Relaxed structures: HfNCl on Sb2Te3

In the stack, the two sheets are strained by up to about 3% to share a cell.

The stack (Cl8Hf8N8Sb6Te9), relaxed in r2SCAN+rVV10:
39
Lattice="7.2568 0 0 -3.6284 6.2845 0 0 0 31.1346" pbc="T T F"
Te 0 0.001 6.959
Te 3.629 2.095 6.96
Te 0.001 4.19 6.959
Sb 2.419 0.001 8.685
Sb -1.209 2.094 8.686
Sb 2.419 4.191 8.685
Te 4.839 0.003 10.688
Te 1.211 2.094 10.688
Te 4.837 4.19 10.69
Sb 3.628 2.097 12.69
Sb 0.001 4.191 12.694
Sb -3.627 6.283 12.69
Te -1.204 2.107 14.412
Te 2.412 4.19 14.424
Te -1.206 6.274 14.42
Cl 2.12 1.227 17.981
Cl 5.748 1.204 17.988
Cl 0.307 4.358 17.967
Cl 3.947 4.359 17.974
Hf 0.31 2.265 19.754
Hf 3.938 2.265 19.755
Hf -1.505 5.407 19.752
Hf 2.124 5.408 19.753
N 0.311 0.169 20.18
N 3.936 0.169 20.18
N -1.504 3.312 20.179
N 2.124 3.314 20.179
N 0.311 2.265 21.881
N 3.938 2.265 21.88
N -1.504 5.406 21.881
N 2.124 5.408 21.881
Hf 0.311 0.17 22.308
Hf 3.938 0.17 22.308
Hf -1.504 3.312 22.308
Hf 2.124 3.313 22.308
Cl 2.123 1.216 24.084
Cl 5.752 1.216 24.084
Cl 0.309 4.358 24.083
Cl 3.937 4.358 24.084
